Relaxed structures from a DFT study of a free-standing (100) film of 6 cation layers cut from antipolar orthorhombic (Pbca) ZrO2; indexed on a 10.1 × 5.3 × 5.1 Å cell, at +3% biaxial strain, bare

They can include metastable forms, forms that only their symmetry keeps from distorting, and reference structures, such as a clean host or a free molecule. Many lattices were held, and may come from another functional. Learned potentials proposed many of the starting structures, and made any amorphous part.

A bulk crystal (ZrO2), relaxed in r2SCAN+rVV10 with the lattice of the film's plane held:
{"group": "Pbca", "cell": {"a": 5.238, "b": 9.805, "c": 5.421}, "sites": [["O", "8c", 0.0017, 0.5242, 0.264], ["O", "8c", 0.134, 0.2095, 0.6254], ["Zr", "8c", 0.2459, 0.6141, 0.9625]]}

A film (24 O and 12 Zr atoms), relaxed in r2SCAN+rVV10:
36
Lattice="5.2379 0 0 0 5.4206 0 0 0 28" pbc="T T F"
O 2.24 3.689 7.015
O 4.859 4.467 7.015
Zr 3.864 3.112 8.031
Zr 1.245 5.044 8.031
O 2.572 1.246 8.79
O 5.191 1.489 8.79
O 0.022 4.05 9.447
O 2.641 4.105 9.447
Zr 3.925 0.275 10.216
Zr 1.307 2.46 10.217
O 0.671 0.703 11.15
O 3.29 2.032 11.15
O 0.705 3.392 11.964
O 3.324 4.766 11.963
Zr 3.945 2.95 12.884
Zr 1.326 5.211 12.885
O 5.231 1.291 13.757
O 2.612 1.448 13.756
O 2.618 4.002 14.243
O 5.237 4.159 14.243
Zr 3.905 0.24 15.115
Zr 1.286 2.501 15.115
O 1.906 0.683 16.036
O 4.525 2.057 16.036
O 1.94 3.416 16.849
O 4.559 4.745 16.849
Zr 3.924 2.987 17.783
Zr 1.305 5.172 17.783
O 2.588 1.343 18.552
O 5.207 1.397 18.552
O 0.038 3.959 19.21
O 2.657 4.201 19.21
Zr 3.984 0.405 19.968
Zr 1.365 2.337 19.968
O 0.368 0.984 20.985
O 2.987 1.759 20.985

A film (24 O and 12 Zr atoms), relaxed in r2SCAN+rVV10:
36
Lattice="5.2379 0 0 0 5.4206 0 0 0 28" pbc="T T F"
O 0.245 3.8 6.985
O 2.864 4.337 6.984
Zr 3.988 3.093 8.041
Zr 1.369 5.045 8.041
O 2.675 1.317 8.804
O 0.056 1.4 8.804
O 2.579 4.065 9.463
O 5.198 4.073 9.463
Zr 3.959 0.265 10.24
Zr 1.34 2.451 10.24
O 0.697 0.692 11.183
O 3.316 2.025 11.184
O 0.724 3.385 11.978
O 3.343 4.752 11.978
Zr 3.97 2.938 12.91
Zr 1.351 5.2 12.911
O 0.015 1.282 13.784
O 2.634 1.435 13.784
O 2.642 3.99 14.267
O 0.023 4.148 14.267
Zr 3.925 0.228 15.142
Zr 1.306 2.489 15.142
O 1.926 0.672 16.065
O 4.545 2.046 16.064
O 1.958 3.405 16.877
O 4.577 4.733 16.877
Zr 3.94 2.976 17.811
Zr 1.321 5.161 17.811
O 2.603 1.332 18.582
O 5.222 1.385 18.582
O 0.054 3.947 19.238
O 2.673 4.19 19.238
Zr 3.999 0.393 19.998
Zr 1.38 2.324 19.998
O 0.384 0.971 21.015
O 3.003 1.747 21.016

A film (24 O and 12 Zr atoms), relaxed in r2SCAN+rVV10:
36
Lattice="5.2379 0 0 0 5.4206 0 0 0 28.1" pbc="T T F"
O 4.815 3.696 6.989
O 2.196 4.462 6.989
Zr 3.193 3.117 8.005
Zr 0.574 5.042 8.005
O 4.544 1.282 8.744
O 1.926 1.456 8.744
O 1.763 4.032 9.431
O 4.382 4.126 9.431
Zr 3.129 0.295 10.173
Zr 0.51 2.441 10.172
O 1.279 0.818 11.162
O 3.898 1.918 11.163
O 0.573 3.513 11.956
O 3.192 4.645 11.957
Zr 3.954 2.978 12.943
Zr 1.335 5.179 12.943
O 0.062 1.305 13.777
O 2.681 1.432 13.778
O 2.552 4.015 14.321
O 5.17 4.142 14.321
Zr 3.897 0.267 15.156
Zr 1.278 2.469 15.156
O 2.04 0.803 16.142
O 4.659 1.935 16.142
O 1.335 3.53 16.936
O 3.954 4.629 16.936
Zr 4.723 3.007 17.926
Zr 2.104 5.153 17.926
O 0.851 1.323 18.668
O 3.47 1.417 18.668
O 3.307 3.994 19.355
O 0.688 4.168 19.355
Zr 4.66 0.409 20.095
Zr 2.041 2.334 20.093
O 3.04 0.991 21.111
O 0.42 1.754 21.11
